Relaxed structures from a DFT study of CH3I adsorbed on α-cristobalite SiO2(101) with 4.9 single silanols per nm²

They can include metastable forms and reference structures, such as a clean host or a free molecule. Learned potentials proposed many of the starting structures, and made any amorphous part.

A slab (CH19IO64Si32), relaxed in r2SCAN+rVV10 with the first 40 atoms held:
117
Lattice="12.8567 0 0 -2.0524 12.6918 0 0 0 25" pbc="T T F"
H 7.08 2.814 5
H 3.353 5.987 5
H -0.375 9.16 5
H 8.755 12.333 5
H 1.73 0.184 5.474
H 10.859 3.357 5.474
H 7.132 6.53 5.474
H 3.405 9.703 5.474
O 5.86 1.102 6.332
O 2.133 4.275 6.332
O 11.262 7.448 6.332
O 7.535 10.621 6.332
Si 6.589 2.542 6.355
Si 2.862 5.715 6.355
Si -0.866 8.888 6.355
Si 8.264 12.061 6.355
Si 2.254 0.294 6.843
O 9.267 0.518 6.773
Si 11.383 3.467 6.843
O 5.539 3.691 6.773
Si 7.656 6.64 6.843
O 1.812 6.864 6.773
Si 3.929 9.813 6.843
O 10.941 10.037 6.773
O 0 2.816 6.898
O 9.129 5.989 6.898
O 5.402 9.162 6.898
O 1.675 12.335 6.898
Si 5.232 0.017 7.345
O 2.383 1.84 7.29
Si 1.505 3.19 7.345
O 11.512 5.013 7.29
Si 10.634 6.363 7.345
O 7.785 8.186 7.29
Si 6.907 9.536 7.345
O 4.058 11.358 7.29
O 7.806 2.577 7.414
O 4.078 5.75 7.414
O 0.351 8.923 7.414
O 9.48 12.096 7.414
Si 1.653 8.066 7.848
Si 9.105 1.718 7.853
O 10.407 2.674 7.864
Si 5.378 4.892 7.852
O 6.679 5.849 7.863
O 2.953 9.023 7.863
Si 10.78 11.236 7.852
O -0.776 12.194 7.863
O 5.249 0.666 8.821
O 1.494 3.83 8.828
O 10.655 7.005 8.823
O 6.923 10.176 8.826
O 8.911 1.14 9.348
O 5.191 4.313 9.348
O 1.479 7.489 9.346
O 10.6 10.643 9.344
O 9.182 5.356 10.239
O 1.715 11.723 10.236
Si 4.568 0.439 10.26
O 0.044 2.21 10.302
Si 0.839 3.62 10.287
Si 9.971 6.769 10.26
O 5.461 8.535 10.264
Si 6.252 9.949 10.27
O 3.56 1.65 10.599
O -0.149 4.849 10.637
O 8.958 7.987 10.581
O 5.242 11.164 10.597
Si 9.39 1.356 10.882
Si 5.67 4.529 10.882
Si 1.949 7.735 10.875
Si 11.067 10.874 10.879
O 10.851 0.727 11.128
O 7.139 3.918 11.132
O 9.519 2.925 11.242
O 5.787 6.099 11.24
O 3.406 7.109 11.165
O 2.082 9.305 11.221
O -0.318 10.266 11.152
O -1.672 12.446 11.214
O 5.726 0.447 11.391
Si 12.392 1.119 11.397
O 2.024 3.64 11.387
Si 8.685 4.299 11.372
O 11.117 6.79 11.399
Si 4.959 7.473 11.386
O 7.412 9.969 11.398
Si 1.226 10.666 11.37
Si 3.337 2.774 11.748
Si 8.737 9.102 11.737
Si 5.003 12.289 11.741
O 8.324 0.592 11.833
O 4.621 3.751 11.833
Si -0.387 5.985 11.772
O 0.869 7.004 11.829
O 10.01 10.096 11.828
O 8.913 4.972 12.839
O 1.468 11.324 12.842
O 12.572 1.709 12.895
O 5.195 8.123 12.865
H 0.618 1.819 13.217
O 2.992 2.062 13.173
H 9.792 4.862 13.224
O -0.698 5.356 13.232
H 6.107 8.092 13.186
O 8.387 8.371 13.151
H 2.385 11.314 13.151
O 4.644 11.573 13.162
H 3.37 1.193 13.344
H 8.803 7.52 13.328
H 5.116 10.766 13.388
H 0.049 5.007 13.741
H 1.393 7.607 14.331
H 3.179 7.799 14.273
I 2.577 5.245 14.749
C 2.337 7.379 14.813
H 2.339 7.67 15.857

A slab (CH19IO64Si32), relaxed in r2SCAN+rVV10 with the first 40 atoms held:
117
Lattice="12.8567 0 0 -2.0524 12.6918 0 0 0 25" pbc="T T F"
H 7.08 2.814 5
H 3.353 5.987 5
H -0.375 9.16 5
H 8.755 12.333 5
H 1.73 0.184 5.474
H 10.859 3.357 5.474
H 7.132 6.53 5.474
H 3.405 9.703 5.474
O 5.86 1.102 6.332
O 2.133 4.275 6.332
O 11.262 7.448 6.332
O 7.535 10.621 6.332
Si 6.589 2.542 6.355
Si 2.862 5.715 6.355
Si -0.866 8.888 6.355
Si 8.264 12.061 6.355
Si 2.254 0.294 6.843
O 9.267 0.518 6.773
Si 11.383 3.467 6.843
O 5.539 3.691 6.773
Si 7.656 6.64 6.843
O 1.812 6.864 6.773
Si 3.929 9.813 6.843
O 10.941 10.037 6.773
O 0 2.816 6.898
O 9.129 5.989 6.898
O 5.402 9.162 6.898
O 1.675 12.335 6.898
Si 5.232 0.017 7.345
O 2.383 1.84 7.29
Si 1.505 3.19 7.345
O 11.512 5.013 7.29
Si 10.634 6.363 7.345
O 7.785 8.186 7.29
Si 6.907 9.536 7.345
O 4.058 11.358 7.29
O 7.806 2.577 7.414
O 4.078 5.75 7.414
O 0.351 8.923 7.414
O 9.48 12.096 7.414
Si 1.647 8.065 7.848
Si 9.105 1.719 7.855
O 10.408 2.673 7.864
Si 5.376 4.893 7.854
O 6.68 5.846 7.864
O 2.953 9.015 7.866
Si 10.782 11.239 7.853
O -0.774 12.196 7.862
O 5.258 0.653 8.826
O 1.543 3.835 8.82
O 10.651 6.994 8.83
O 6.936 10.148 8.837
O 1.411 7.485 9.336
O 8.91 1.16 9.36
O 5.171 4.335 9.357
O 10.607 10.677 9.355
O 0.068 2.155 10.196
Si 0.854 3.57 10.246
O 9.188 5.337 10.249
O 1.784 11.648 10.237
Si 4.6 0.384 10.269
Si 9.985 6.749 10.276
O 5.453 8.515 10.274
Si 6.283 9.909 10.291
O 3.564 1.577 10.612
O -0.168 4.77 10.58
O 8.982 7.963 10.621
O 5.281 11.137 10.608
Si 9.383 1.366 10.897
Si 5.638 4.526 10.896
Si 1.91 7.665 10.862
Si 11.079 10.892 10.892
O 3.376 7.013 11.038
O 10.86 0.761 11.128
O 7.11 3.912 11.119
O -0.306 10.28 11.143
O 9.491 2.929 11.291
O 5.743 6.084 11.319
O 2.051 9.221 11.265
O -1.662 12.46 11.273
O 5.758 0.415 11.397
Si 12.406 1.139 11.355
O 2.005 3.572 11.385
Si 8.649 4.304 11.383
O 11.149 6.738 11.4
Si 4.897 7.461 11.369
O 7.434 9.903 11.422
Si 1.249 10.619 11.379
Si 3.328 2.711 11.741
Si -0.389 5.874 11.746
O 8.343 0.571 11.848
O 4.587 3.72 11.829
O 0.879 6.878 11.832
Si 8.787 9.081 11.788
O 10.019 10.127 11.831
Si 5.033 12.25 11.757
O -0.229 1.874 12.8
O 8.805 5.002 12.847
O 5.046 8.213 12.801
O 1.495 11.301 12.839
H 0.664 1.797 13.165
O 2.977 2.012 13.173
H -0.483 4.17 13.189
O -0.661 5.119 13.162
H 9.697 5.051 13.211
H 2.771 5.513 13.249
O 8.682 8.389 13.242
H 2.405 11.264 13.167
O 4.685 11.519 13.169
H 8.39 7.473 13.28
H 5.093 10.661 13.332
H 3.366 1.15 13.355
H 4.986 7.657 13.595
C 2.68 5.295 14.307
H 2.445 4.251 14.481
H 1.974 5.96 14.791
I 4.608 5.636 15.194

A slab (CH19IO64Si32), relaxed in r2SCAN+rVV10 with the first 40 atoms held:
117
Lattice="12.8567 0 0 -2.0524 12.6918 0 0 0 25" pbc="T T F"
H 7.08 2.814 5
H 3.353 5.987 5
H -0.375 9.16 5
H 8.755 12.333 5
H 1.73 0.184 5.474
H 10.859 3.357 5.474
H 7.132 6.53 5.474
H 3.405 9.703 5.474
O 5.86 1.102 6.332
O 2.133 4.275 6.332
O 11.262 7.448 6.332
O 7.535 10.621 6.332
Si 6.589 2.542 6.355
Si 2.862 5.715 6.355
Si -0.866 8.888 6.355
Si 8.264 12.061 6.355
Si 2.254 0.294 6.843
O 9.267 0.518 6.773
Si 11.383 3.467 6.843
O 5.539 3.691 6.773
Si 7.656 6.64 6.843
O 1.812 6.864 6.773
Si 3.929 9.813 6.843
O 10.941 10.037 6.773
O 0 2.816 6.898
O 9.129 5.989 6.898
O 5.402 9.162 6.898
O 1.675 12.335 6.898
Si 5.232 0.017 7.345
O 2.383 1.84 7.29
Si 1.505 3.19 7.345
O 11.512 5.013 7.29
Si 10.634 6.363 7.345
O 7.785 8.186 7.29
Si 6.907 9.536 7.345
O 4.058 11.358 7.29
O 7.806 2.577 7.414
O 4.078 5.75 7.414
O 0.351 8.923 7.414
O 9.48 12.096 7.414
Si 1.647 8.065 7.848
Si 9.105 1.719 7.855
O 10.409 2.673 7.864
Si 5.376 4.893 7.854
O 6.68 5.846 7.864
O 2.953 9.015 7.866
Si 10.782 11.239 7.853
O -0.774 12.195 7.862
O 5.258 0.654 8.826
O 1.542 3.835 8.82
O 10.651 6.994 8.829
O 6.936 10.147 8.838
O 1.409 7.485 9.336
O 8.91 1.16 9.36
O 5.171 4.335 9.357
O 10.606 10.677 9.355
O 0.071 2.152 10.196
Si 0.855 3.567 10.247
O 9.19 5.333 10.245
O 1.788 11.644 10.236
Si 4.601 0.382 10.269
Si 9.985 6.747 10.275
O 5.455 8.513 10.275
Si 6.284 9.907 10.292
O 3.562 1.572 10.613
O -0.169 4.765 10.581
O 8.98 7.959 10.621
O 5.281 11.134 10.61
Si 9.383 1.365 10.897
Si 5.639 4.524 10.897
Si 1.91 7.663 10.862
Si 11.079 10.889 10.891
O 3.376 7.011 11.034
O 10.86 0.76 11.127
O 7.112 3.912 11.118
O -0.305 10.279 11.139
O 9.491 2.928 11.293
O 5.741 6.081 11.321
O 2.051 9.219 11.269
O -1.663 12.456 11.275
O 5.759 0.414 11.396
Si 12.406 1.137 11.356
O 2.007 3.57 11.384
Si 8.65 4.304 11.381
O 11.149 6.736 11.399
Si 4.896 7.458 11.369
O 7.436 9.902 11.422
Si 1.249 10.617 11.378
Si 3.329 2.708 11.742
Si -0.389 5.871 11.746
O 8.344 0.569 11.848
O 4.59 3.714 11.828
O 0.88 6.874 11.831
Si 8.787 9.077 11.788
O 10.021 10.121 11.83
Si 5.033 12.249 11.758
O -0.229 1.872 12.8
O 8.81 5.007 12.843
O 5.042 8.211 12.802
O 1.493 11.3 12.838
H 0.663 1.794 13.165
O 2.977 2.01 13.174
H -0.485 4.17 13.192
O -0.664 5.119 13.163
H 9.703 5.052 13.205
H 2.774 5.507 13.236
O 8.679 8.383 13.241
H 2.402 11.264 13.166
O 4.684 11.52 13.171
H 8.405 7.461 13.275
H 5.09 10.66 13.334
H 3.37 1.15 13.359
H 4.988 7.654 13.595
C 2.683 5.285 14.293
H 2.448 4.24 14.464
H 1.979 5.948 14.781
I 4.612 5.62 15.18

A slab (CH19IO64Si32), relaxed in r2SCAN+rVV10 with the first 40 atoms held:
117
Lattice="12.8567 0 0 -2.0524 12.6918 0 0 0 25" pbc="T T F"
H 7.08 2.814 5
H 3.353 5.987 5
H -0.375 9.16 5
H 8.755 12.333 5
H 1.73 0.184 5.474
H 10.859 3.357 5.474
H 7.132 6.53 5.474
H 3.405 9.703 5.474
O 5.86 1.102 6.332
O 2.133 4.275 6.332
O 11.262 7.448 6.332
O 7.535 10.621 6.332
Si 6.589 2.542 6.355
Si 2.862 5.715 6.355
Si -0.866 8.888 6.355
Si 8.264 12.061 6.355
Si 2.254 0.294 6.843
O 9.267 0.518 6.773
Si 11.383 3.467 6.843
O 5.539 3.691 6.773
Si 7.656 6.64 6.843
O 1.812 6.864 6.773
Si 3.929 9.813 6.843
O 10.941 10.037 6.773
O 0 2.816 6.898
O 9.129 5.989 6.898
O 5.402 9.162 6.898
O 1.675 12.335 6.898
Si 5.232 0.017 7.345
O 2.383 1.84 7.29
Si 1.505 3.19 7.345
O 11.512 5.013 7.29
Si 10.634 6.363 7.345
O 7.785 8.186 7.29
Si 6.907 9.536 7.345
O 4.058 11.358 7.29
O 7.806 2.577 7.414
O 4.078 5.75 7.414
O 0.351 8.923 7.414
O 9.48 12.096 7.414
Si 1.648 8.065 7.849
Si 9.105 1.719 7.853
O 10.408 2.674 7.864
Si 5.375 4.892 7.853
O 6.68 5.845 7.865
O 2.954 9.017 7.866
Si 10.782 11.24 7.852
O -0.773 12.195 7.862
O 5.261 0.655 8.825
O 1.545 3.839 8.817
O 10.637 6.987 8.835
O 6.935 10.154 8.834
O 1.429 7.489 9.342
O 8.911 1.144 9.35
O 5.158 4.328 9.351
O 10.608 10.681 9.357
O 0.077 2.152 10.188
Si 0.858 3.569 10.243
O 1.799 11.639 10.231
Si 4.606 0.379 10.268
O 9.183 5.344 10.284
Si 9.984 6.754 10.293
O 5.503 8.481 10.269
Si 6.288 9.901 10.287
O 3.564 1.565 10.614
O -0.169 4.764 10.578
O 8.994 7.977 10.646
O 5.265 11.11 10.613
Si 9.391 1.353 10.884
Si 5.641 4.505 10.887
Si 1.92 7.666 10.873
Si 11.093 10.897 10.889
O 10.87 0.749 11.112
O 7.108 3.876 11.087
O 3.388 7.021 11.066
O -0.294 10.281 11.132
Si 12.412 1.138 11.347
O 9.497 2.917 11.268
O 5.748 6.059 11.317
O 2.06 9.221 11.28
O -1.646 12.464 11.271
O 5.766 0.409 11.395
O 2.013 3.57 11.378
Si 8.639 4.283 11.388
O 11.157 6.735 11.407
Si 4.919 7.446 11.369
O 7.44 9.919 11.417
Si 1.258 10.619 11.379
Si 3.329 2.701 11.742
Si -0.382 5.866 11.749
O 8.356 0.55 11.834
O 4.595 3.703 11.832
O 0.888 6.868 11.828
Si 8.795 9.11 11.799
O 10.042 10.134 11.838
Si 5.037 12.24 11.752
O -0.238 1.88 12.79
O 5.113 8.197 12.8
O 1.496 11.315 12.835
O 8.737 4.922 12.874
H 0.654 1.821 13.158
O 2.975 2.005 13.173
H -0.544 4.143 13.155
O -0.629 5.106 13.165
H 9.607 5.147 13.22
H 2.699 5.428 13.202
H 2.403 11.269 13.171
O 4.693 11.525 13.175
H 3.329 1.123 13.335
O 8.69 8.466 13.276
H 7.976 7.845 13.44
H 5.145 10.694 13.358
H 4.539 7.922 13.536
C 2.66 5.297 14.277
H 1.733 4.827 14.583
H 3.531 4.777 14.66
I 2.652 7.266 15.136
